Relaxed structures: Ag2CdSe4

Hydrostatic pressure was applied to Ag2CdSe4. The atoms and the lattice relaxed at each pressure.

Ag2CdSe4 (I41/a), relaxed in r2SCAN+rVV10 (our DFT code) (doubtful: the cell's symmetry or starting geometry may have kept it from a lower structure):
{"group": "I4_1/a", "origin": 2, "cell": {"a": 7.012, "c": 12.88}, "sites": [["Ag", "8d", 0, 0, 0.5], ["Cd", "4a", 0, 0.25, 0.125], ["Se", "16f", 0.1562, 0.0638, 0.3265]]}

Ag2CdSe4 (I41/a), relaxed in HSEsol (our DFT code) (doubtful: the cell's symmetry or starting geometry may have kept it from a lower structure):
{"group": "I4_1/a", "origin": 2, "cell": {"a": 7.029, "c": 12.567}, "sites": [["Ag", "8d", 0, 0, 0.5], ["Cd", "4a", 0, 0.25, 0.125], ["Se", "16f", 0.1594, 0.0619, 0.3255]]}

Ag2CdSe4 (I41/a), at 2 GPa, relaxed in r2SCAN (our DFT code) (doubtful: the cell's symmetry or starting geometry may have kept it from a lower structure):
{"group": "I4_1/a", "origin": 2, "cell": {"a": 6.978, "c": 12.85}, "sites": [["Ag", "8d", 0, 0, 0.5], ["Cd", "4a", 0, 0.25, 0.125], ["Se", "16f", 0.1552, 0.0646, 0.3262]]}

Ag2CdSe4 (I41/a), at 2 GPa, relaxed in PBEsol (our DFT code) (doubtful: the cell's symmetry or starting geometry may have kept it from a lower structure):
{"group": "I4_1/a", "origin": 2, "cell": {"a": 6.821, "c": 12.868}, "sites": [["Ag", "8d", 0, 0, 0.5], ["Cd", "4a", 0, 0.25, 0.125], ["Se", "16f", 0.1493, 0.0693, 0.3258]]}

Ag2CdSe4 (I41/a), at 2 GPa, relaxed in r2SCAN+rVV10 (our DFT code) (doubtful: the cell's symmetry or starting geometry may have kept it from a lower structure):
{"group": "I4_1/a", "origin": 2, "cell": {"a": 6.899, "c": 12.877}, "sites": [["Ag", "8d", 0, 0, 0.5], ["Cd", "4a", 0, 0.25, 0.125], ["Se", "16f", 0.1517, 0.0664, 0.326]]}

Ag2CdSe4 (I41/a), at 2 GPa, relaxed in HSEsol (our DFT code) (doubtful: the cell's symmetry or starting geometry may have kept it from a lower structure):
{"group": "I4_1/a", "origin": 2, "cell": {"a": 6.911, "c": 12.587}, "sites": [["Ag", "8d", 0, 0, 0.5], ["Cd", "4a", 0, 0.25, 0.125], ["Se", "16f", 0.1548, 0.0646, 0.3252]]}

Ag2CdSe4 (I41/a), at 2 GPa, relaxed in HSE06 (our DFT code) (doubtful: the cell's symmetry or starting geometry may have kept it from a lower structure):
{"group": "I4_1/a", "origin": 2, "cell": {"a": 7.039, "c": 12.624}, "sites": [["Ag", "8d", 0, 0, 0.5], ["Cd", "4a", 0, 0.25, 0.125], ["Se", "16f", 0.1582, 0.0628, 0.3252]]}

Ag2CdSe4 (I41/a), at 2 GPa, relaxed in LDA (CP2K) (doubtful: the cell's symmetry or starting geometry may have kept it from a lower structure):
{"group": "I4_1/a", "origin": 2, "cell": {"a": 6.686, "c": 13.146}, "sites": [["Ag", "8d", 0, 0, 0.5], ["Cd", "4a", 0, 0.25, 0.125], ["Se", "16f", 0.1443, 0.0726, 0.3279]]}

Ag2CdSe4 (I41/a), at 4 GPa, relaxed in r2SCAN (our DFT code) (doubtful: the cell's symmetry or starting geometry may have kept it from a lower structure):
{"group": "I4_1/a", "origin": 2, "cell": {"a": 6.871, "c": 12.857}, "sites": [["Ag", "8d", 0, 0, 0.5], ["Cd", "4a", 0, 0.25, 0.125], ["Se", "16f", 0.151, 0.067, 0.326]]}

Ag2CdSe4 (I41/a), at 4 GPa, relaxed in PBEsol (our DFT code) (doubtful: the cell's symmetry or starting geometry may have kept it from a lower structure):
{"group": "I4_1/a", "origin": 2, "cell": {"a": 6.685, "c": 12.988}, "sites": [["Ag", "8d", 0, 0, 0.5], ["Cd", "4a", 0, 0.25, 0.125], ["Se", "16f", 0.143, 0.0726, 0.3262]]}

Ag2CdSe4 (I41/a), at 4 GPa, relaxed in r2SCAN+rVV10 (our DFT code) (doubtful: the cell's symmetry or starting geometry may have kept it from a lower structure):
{"group": "I4_1/a", "origin": 2, "cell": {"a": 6.798, "c": 12.89}, "sites": [["Ag", "8d", 0, 0, 0.5], ["Cd", "4a", 0, 0.25, 0.125], ["Se", "16f", 0.1477, 0.0688, 0.326]]}

Ag2CdSe4 (I41/a), at 4 GPa, relaxed in HSEsol (our DFT code) (doubtful: the cell's symmetry or starting geometry may have kept it from a lower structure):
{"group": "I4_1/a", "origin": 2, "cell": {"a": 6.806, "c": 12.617}, "sites": [["Ag", "8d", 0, 0, 0.5], ["Cd", "4a", 0, 0.25, 0.125], ["Se", "16f", 0.1507, 0.067, 0.3251]]}

Ag2CdSe4 (I41/a), at 4 GPa, relaxed in HSE06 (our DFT code) (doubtful: the cell's symmetry or starting geometry may have kept it from a lower structure):
{"group": "I4_1/a", "origin": 2, "cell": {"a": 6.922, "c": 12.651}, "sites": [["Ag", "8d", 0, 0, 0.5], ["Cd", "4a", 0, 0.25, 0.125], ["Se", "16f", 0.1537, 0.0654, 0.325]]}

Ag2CdSe4 (I41/a), at 6 GPa, relaxed in r2SCAN (our DFT code):
{"group": "I4_1/a", "origin": 2, "cell": {"a": 6.323, "c": 14.674}, "sites": [["Ag", "8d", 0, 0, 0.5], ["Cd", "4a", 0, 0.25, 0.125], ["Se", "16f", 0.1064, 0.0893, 0.3347]]}

Ag2CdSe4 (I41/a), at 6 GPa, relaxed in PBEsol (our DFT code):
{"group": "I4_1/a", "origin": 2, "cell": {"a": 6.27, "c": 14.333}, "sites": [["Ag", "8d", 0, 0, 0.5], ["Cd", "4a", 0, 0.25, 0.125], ["Se", "16f", 0.1077, 0.0853, 0.3328]]}

Ag2CdSe4 (I41/a), at 6 GPa, relaxed in r2SCAN+rVV10 (our DFT code):
{"group": "I4_1/a", "origin": 2, "cell": {"a": 6.297, "c": 14.55}, "sites": [["Ag", "8d", 0, 0, 0.5], ["Cd", "4a", 0, 0.25, 0.125], ["Se", "16f", 0.1065, 0.0885, 0.3336]]}

Ag2CdSe4 (I41/a), at 6 GPa, relaxed in HSEsol (our DFT code):
{"group": "I4_1/a", "origin": 2, "cell": {"a": 6.211, "c": 14.761}, "sites": [["Ag", "8d", 0, 0, 0.5], ["Cd", "4a", 0, 0.25, 0.125], ["Se", "16f", 0.1047, 0.0892, 0.3359]]}

Ag2CdSe4 (I41/a), at 6 GPa, relaxed in HSE06 (our DFT code):
{"group": "I4_1/a", "origin": 2, "cell": {"a": 6.277, "c": 15.005}, "sites": [["Ag", "8d", 0, 0, 0.5], ["Cd", "4a", 0, 0.25, 0.125], ["Se", "16f", 0.1044, 0.0907, 0.3372]]}

Ag2CdSe4 (I41/a), at 6 GPa, relaxed in LDA (CP2K):
{"group": "I4_1/a", "origin": 2, "cell": {"a": 6.243, "c": 14.291}, "sites": [["Ag", "8d", 0, 0, 0.5], ["Cd", "4a", 0, 0.25, 0.125], ["Se", "16f", 0.1092, 0.0846, 0.3327]]}

Ag2CdSe4 (I41/a), at 8 GPa, relaxed in r2SCAN (our DFT code):
{"group": "I4_1/a", "origin": 2, "cell": {"a": 6.283, "c": 14.521}, "sites": [["Ag", "8d", 0, 0, 0.5], ["Cd", "4a", 0, 0.25, 0.125], ["Se", "16f", 0.1064, 0.0886, 0.3334]]}

Ag2CdSe4 (I41/a), at 8 GPa, relaxed in PBEsol (our DFT code):
{"group": "I4_1/a", "origin": 2, "cell": {"a": 6.238, "c": 14.182}, "sites": [["Ag", "8d", 0, 0, 0.5], ["Cd", "4a", 0, 0.25, 0.125], ["Se", "16f", 0.1081, 0.085, 0.3316]]}

Ag2CdSe4 (I41/a), at 8 GPa, relaxed in r2SCAN+rVV10 (our DFT code):
{"group": "I4_1/a", "origin": 2, "cell": {"a": 6.259, "c": 14.411}, "sites": [["Ag", "8d", 0, 0, 0.5], ["Cd", "4a", 0, 0.25, 0.125], ["Se", "16f", 0.1064, 0.0879, 0.3325]]}

Ag2CdSe4 (I41/a), at 8 GPa, relaxed in HSEsol (our DFT code):
{"group": "I4_1/a", "origin": 2, "cell": {"a": 6.173, "c": 14.609}, "sites": [["Ag", "8d", 0, 0, 0.5], ["Cd", "4a", 0, 0.25, 0.125], ["Se", "16f", 0.1046, 0.0885, 0.3346]]}

Ag2CdSe4 (I41/a), at 8 GPa, relaxed in HSE06 (our DFT code):
{"group": "I4_1/a", "origin": 2, "cell": {"a": 6.233, "c": 14.832}, "sites": [["Ag", "8d", 0, 0, 0.5], ["Cd", "4a", 0, 0.25, 0.125], ["Se", "16f", 0.1044, 0.0898, 0.3356]]}

Ag2CdSe4 (I41/a), at 8 GPa, relaxed in LDA (CP2K):
{"group": "I4_1/a", "origin": 2, "cell": {"a": 6.211, "c": 14.154}, "sites": [["Ag", "8d", 0, 0, 0.5], ["Cd", "4a", 0, 0.25, 0.125], ["Se", "16f", 0.1095, 0.0845, 0.3318]]}
